Relaxed surfaces of Nb3Ni2Si (Cmcm)

Miller indices refer to the conventional cell with roughly a = 3.1 Å, b = 9.8 Å, c = 11.6 Å. A slab's termination, or an adsorbate's site, needn't be the most stable one. Unless it was free, the lattice is the bulk crystal's, which may come from another functional.

A (112) slab (24 Nb, 16 Ni and 8 Si atoms), relaxed in r2SCAN with the first 20 atoms held:
48
Lattice="5.0532 0 0 2.2777 12.7372 0 0 0 25.9429" pbc="T T F"
Ni 2.648 6.46 10.917
Nb 4.11 2.119 11.082
Nb 1.352 4.195 11.15
Ni 5.181 12.58 11.346
Ni 1.509 1.67 11.832
Nb 5.338 10.054 12.028
Nb 2.58 12.13 12.096
Ni 4.042 7.789 12.262
Si 2.759 9.612 12.791
Nb 4.11 5.284 12.919
Nb 1.442 7.361 13.024
Si 2.792 3.034 13.152
Ni 1.509 4.857 13.681
Nb 2.971 0.516 13.847
Nb 5.266 2.591 13.915
Ni 4.042 10.976 14.111
Ni 0.371 0.066 14.597
Nb 4.199 8.451 14.792
Nb 6.495 10.526 14.86
Ni 2.903 6.186 15.026
Si 5.023 6.118 7.515
Nb 6.428 8.278 7.753
Ni 3.848 8.013 8.154
Nb 5.257 3.788 8.503
Nb 2.463 5.832 8.459
Ni 4.112 1.43 8.651
Ni 2.678 3.263 8.967
Ni 5.237 9.456 9.444
Nb 1.489 1.121 9.488
Nb 6.514 11.788 9.463
Si 3.94 11.259 9.81
Nb 5.264 6.891 10.18
Nb 2.657 9.02 10.259
Si 3.901 4.647 10.425
Si 1.65 7.999 15.517
Nb 2.895 3.625 15.684
Nb 5.341 5.755 15.763
Si 1.611 1.387 16.133
Nb 4.09 0.857 16.48
Ni 5.367 3.19 16.499
Nb 4.062 11.525 16.455
Ni 2.873 9.382 16.975
Ni 6.492 11.216 17.292
Nb 5.348 8.858 17.44
Nb 3.089 6.813 17.484
Ni 1.703 4.633 17.788
Nb 4.176 4.368 18.19
Si 5.581 6.528 18.428

A (110) slab (24 Nb, 16 Ni and 8 Si atoms), relaxed in r2SCAN with the first 18 atoms held:
48
Lattice="5.0532 0 0 0 11.0176 0 0 0 26.6121" pbc="T T F"
Si 2.759 2.754 11.499
Ni 2.648 6.421 11.46
Ni 2.648 10.105 11.46
Si 3.931 8.263 11.917
Ni 4.042 0.912 11.957
Ni 4.042 4.597 11.957
Nb 1.442 0.925 12.831
Nb 1.442 4.584 12.831
Nb 1.352 8.263 12.799
Nb 4.199 2.754 13.813
Nb 4.11 6.434 13.781
Nb 4.11 10.093 13.781
Si 1.62 2.754 14.695
Ni 1.509 6.421 14.656
Ni 1.509 10.105 14.656
Si 2.792 8.263 15.113
Ni 2.903 0.912 15.152
Ni 2.903 4.597 15.152
Nb 1.523 2.754 7.721
Nb 1.404 6.448 7.753
Nb 1.404 10.079 7.753
Si 3.979 2.754 8.127
Ni 3.787 6.387 8.273
Ni 3.787 10.139 8.273
Ni 0.165 0.921 8.652
Ni 0.165 4.587 8.652
Si 4.936 8.263 8.658
Nb 2.671 0.99 9.616
Nb 2.671 4.519 9.616
Nb 2.42 8.263 9.595
Nb 0.278 2.754 10.582
Nb 0.201 6.438 10.595
Nb 0.201 10.088 10.595
Nb 0.297 0.929 16.017
Nb 0.297 4.58 16.017
Nb 0.22 8.263 16.03
Nb 3.131 2.754 17.018
Nb 2.88 6.499 16.997
Nb 2.88 10.028 16.997
Si 0.615 2.754 17.954
Ni 0.333 6.43 17.96
Ni 0.333 10.096 17.96
Ni 1.764 0.879 18.339
Ni 1.764 4.63 18.339
Si 1.572 8.263 18.485
Nb 4.147 0.939 18.859
Nb 4.147 4.57 18.859
Nb 4.028 8.263 18.891
